Relaxed structures from a DFT study of CCHCHCHCHC adsorbed on Ru(10-11)

They can include metastable forms and reference structures, such as a clean host or a free molecule. Learned potentials proposed many of the starting structures, and made any amorphous part.

A slab (C6H4Ru56), relaxed in rev-vdW-DF2 with the first 28 atoms held:
66
Lattice="9.7555 0 0 -4.8777 9.4871 0 0 0 22.5" pbc="T T F"
Ru 3.493 0 6
Ru 8.371 1.355 6
Ru 3.493 2.711 6
Ru -1.385 4.066 6
Ru 3.493 5.421 6
Ru -1.385 6.777 6
Ru 3.493 8.132 6
Ru 0.866 0 6.343
Ru 5.743 1.355 6.343
Ru 0.866 2.711 6.343
Ru 5.744 4.066 6.343
Ru 0.866 5.421 6.343
Ru 5.744 6.777 6.343
Ru 0.866 8.132 6.343
Ru 7.241 0 8.058
Ru 2.363 1.355 8.058
Ru 7.241 2.711 8.058
Ru 2.363 4.066 8.058
Ru -2.515 5.421 8.058
Ru 2.363 6.777 8.058
Ru -2.515 8.132 8.058
Ru 4.614 0 8.401
Ru -0.264 1.355 8.401
Ru 4.614 2.711 8.401
Ru -0.264 4.066 8.401
Ru 4.614 5.421 8.401
Ru -0.264 6.777 8.401
Ru 4.614 8.132 8.401
Ru 6.075 1.357 10.147
Ru 1.225 2.721 10.139
Ru 6.117 6.766 10.107
Ru 1.215 8.139 10.135
Ru 1.231 0.009 10.157
Ru 6.084 4.073 10.152
Ru 1.216 5.427 10.153
Ru 8.333 0.022 10.432
Ru 3.458 1.358 10.503
Ru -1.389 2.709 10.503
Ru 3.461 4.067 10.496
Ru -1.413 5.417 10.493
Ru 3.488 6.777 10.481
Ru -1.414 8.141 10.486
Ru 0.171 6.798 12.145
Ru 4.968 8.11 12.122
Ru 0.108 1.359 12.184
Ru 5.01 2.706 12.157
Ru 0.114 4.085 12.156
Ru 4.995 5.441 12.234
Ru 0.121 9.485 12.16
Ru 2.358 2.763 12.428
Ru 7.227 4.022 12.422
Ru 2.321 5.425 12.425
Ru 7.213 1.356 12.452
Ru -2.448 6.794 12.453
Ru 2.349 8.156 12.487
Ru 2.403 0.045 12.569
C 3.88 9.443 13.332
C 5.55 6.843 13.573
C -0.148 0.644 14.264
C -3.24 7.228 14.525
C 1.268 0.34 14.565
C -2.857 8.624 14.711
H -0.571 1.435 14.898
H 1.741 1.187 15.077
H -2.801 6.5 15.219
H -1.93 8.751 15.278

A slab (C6H4Ru56), relaxed in rev-vdW-DF2 with the first 28 atoms held:
66
Lattice="9.7555 0 0 -4.8777 9.4871 0 0 0 22.5" pbc="T T F"
Ru 3.493 0 6
Ru 8.371 1.355 6
Ru 3.493 2.711 6
Ru -1.385 4.066 6
Ru 3.493 5.421 6
Ru -1.385 6.777 6
Ru 3.493 8.132 6
Ru 0.866 0 6.343
Ru 5.743 1.355 6.343
Ru 0.866 2.711 6.343
Ru 5.744 4.066 6.343
Ru 0.866 5.421 6.343
Ru 5.744 6.777 6.343
Ru 0.866 8.132 6.343
Ru 7.241 0 8.058
Ru 2.363 1.355 8.058
Ru 7.241 2.711 8.058
Ru 2.363 4.066 8.058
Ru -2.515 5.421 8.058
Ru 2.363 6.777 8.058
Ru -2.515 8.132 8.058
Ru 4.614 0 8.401
Ru -0.264 1.355 8.401
Ru 4.614 2.711 8.401
Ru -0.264 4.066 8.401
Ru 4.614 5.421 8.401
Ru -0.264 6.777 8.401
Ru 4.614 8.132 8.401
Ru 1.218 0.002 10.13
Ru 1.232 2.705 10.115
Ru 6.095 4.069 10.132
Ru 1.225 8.135 10.147
Ru 6.091 1.367 10.158
Ru 1.229 5.411 10.153
Ru 6.108 6.782 10.162
Ru 8.349 0.001 10.495
Ru 3.468 1.359 10.487
Ru 8.348 2.722 10.484
Ru 3.478 4.06 10.477
Ru -1.396 5.434 10.463
Ru 3.463 6.785 10.451
Ru -1.397 8.127 10.486
Ru 4.986 0.04 12.137
Ru 0.119 1.355 12.134
Ru 5.015 2.73 12.148
Ru 5.023 5.431 12.144
Ru 0.11 4.042 12.187
Ru 0.163 6.816 12.239
Ru 5.001 8.089 12.225
Ru 7.21 1.381 12.427
Ru 2.317 2.682 12.414
Ru -2.571 9.484 12.416
Ru 7.233 4.064 12.503
Ru 2.423 5.349 12.51
Ru -2.508 6.804 12.454
Ru 2.374 8.253 12.462
C -1.048 5.273 13.354
C 3.648 6.929 13.368
C -0.647 6.307 14.257
C 3.235 6.056 14.434
C 0.747 6.702 14.389
C 1.841 5.728 14.584
H -1.402 6.905 14.796
H 0.904 7.686 14.855
H 3.974 5.479 15.002
H 1.603 4.846 15.189

A slab (C6H4Ru56), relaxed in rev-vdW-DF2 with the first 28 atoms held:
66
Lattice="9.7555 0 0 -4.8777 9.4871 0 0 0 22.5" pbc="T T F"
Ru 3.493 0 6
Ru 8.371 1.355 6
Ru 3.493 2.711 6
Ru -1.385 4.066 6
Ru 3.493 5.421 6
Ru -1.385 6.777 6
Ru 3.493 8.132 6
Ru 0.866 0 6.343
Ru 5.743 1.355 6.343
Ru 0.866 2.711 6.343
Ru 5.744 4.066 6.343
Ru 0.866 5.421 6.343
Ru 5.744 6.777 6.343
Ru 0.866 8.132 6.343
Ru 7.241 0 8.058
Ru 2.363 1.355 8.058
Ru 7.241 2.711 8.058
Ru 2.363 4.066 8.058
Ru -2.515 5.421 8.058
Ru 2.363 6.777 8.058
Ru -2.515 8.132 8.058
Ru 4.614 0 8.401
Ru -0.264 1.355 8.401
Ru 4.614 2.711 8.401
Ru -0.264 4.066 8.401
Ru 4.614 5.421 8.401
Ru -0.264 6.777 8.401
Ru 4.614 8.132 8.401
Ru 1.221 0.007 10.122
Ru 6.104 1.367 10.121
Ru 6.092 4.069 10.136
Ru 1.236 8.142 10.144
Ru 1.21 2.713 10.163
Ru 1.228 5.414 10.151
Ru 6.104 6.787 10.157
Ru 3.459 1.359 10.486
Ru 8.344 2.709 10.488
Ru 3.465 4.058 10.49
Ru -1.395 5.422 10.476
Ru 3.462 6.771 10.454
Ru -1.4 8.126 10.455
Ru 3.48 9.485 10.492
Ru 4.998 2.717 12.132
Ru 0.115 4.04 12.138
Ru 4.959 0.044 12.167
Ru 0.136 1.339 12.151
Ru 5.02 5.438 12.159
Ru 0.131 6.778 12.18
Ru 5.011 8.103 12.215
Ru 7.194 1.375 12.411
Ru 2.328 2.683 12.433
Ru 7.203 4.063 12.414
Ru -2.506 6.744 12.451
Ru 2.39 8.221 12.499
Ru -2.539 9.474 12.507
Ru 2.385 5.348 12.555
C 3.741 6.892 13.347
C -1.042 8.226 13.347
C 1.05 7.194 14.178
C -0.403 7.304 14.25
H 1.564 8.219 14.277
C 3.266 6.1 14.455
C 1.853 6.064 14.656
H -0.967 6.634 14.914
H 3.933 5.468 15.048
H 1.41 5.339 15.345

A slab (C6H4Ru56), relaxed in rev-vdW-DF2 with the first 28 atoms held:
66
Lattice="9.7555 0 0 -4.8777 9.4871 0 0 0 22.5" pbc="T T F"
Ru 3.493 0 6
Ru 8.371 1.355 6
Ru 3.493 2.711 6
Ru -1.385 4.066 6
Ru 3.493 5.421 6
Ru -1.385 6.777 6
Ru 3.493 8.132 6
Ru 0.866 0 6.343
Ru 5.743 1.355 6.343
Ru 0.866 2.711 6.343
Ru 5.744 4.066 6.343
Ru 0.866 5.421 6.343
Ru 5.744 6.777 6.343
Ru 0.866 8.132 6.343
Ru 7.241 0 8.058
Ru 2.363 1.355 8.058
Ru 7.241 2.711 8.058
Ru 2.363 4.066 8.058
Ru -2.515 5.421 8.058
Ru 2.363 6.777 8.058
Ru -2.515 8.132 8.058
Ru 4.614 0 8.401
Ru -0.264 1.355 8.401
Ru 4.614 2.711 8.401
Ru -0.264 4.066 8.401
Ru 4.614 5.421 8.401
Ru -0.264 6.777 8.401
Ru 4.614 8.132 8.401
Ru 1.228 0.001 10.132
Ru 6.1 1.366 10.136
Ru 6.098 4.072 10.136
Ru 1.228 5.404 10.089
Ru 1.237 8.136 10.146
Ru 1.206 2.714 10.157
Ru 6.088 6.779 10.161
Ru 8.357 0.005 10.466
Ru 3.472 1.357 10.507
Ru 8.345 2.711 10.487
Ru 3.468 4.061 10.5
Ru -1.399 5.429 10.476
Ru 3.462 6.776 10.466
Ru -1.403 8.138 10.453
Ru 0.129 1.349 12.141
Ru 4.997 2.728 12.149
Ru 0.106 4.05 12.133
Ru 0.099 6.75 12.125
Ru 4.989 0.015 12.192
Ru 5.005 5.458 12.194
Ru 4.993 8.099 12.218
Ru 7.226 1.407 12.417
Ru 2.329 2.701 12.434
Ru 7.204 4.081 12.421
Ru 2.311 5.429 12.528
Ru -2.474 6.761 12.514
Ru 2.394 8.207 12.488
Ru -2.544 9.47 12.474
C -0.997 8.081 13.333
C 3.742 6.807 13.378
C 0.009 8.561 14.244
C 1.359 7.947 14.381
C 3.049 6.137 14.46
C 1.661 6.5 14.572
H 2.021 8.576 15.005
H -0.24 9.352 14.966
H 3.51 5.382 15.104
H 0.98 5.87 15.156
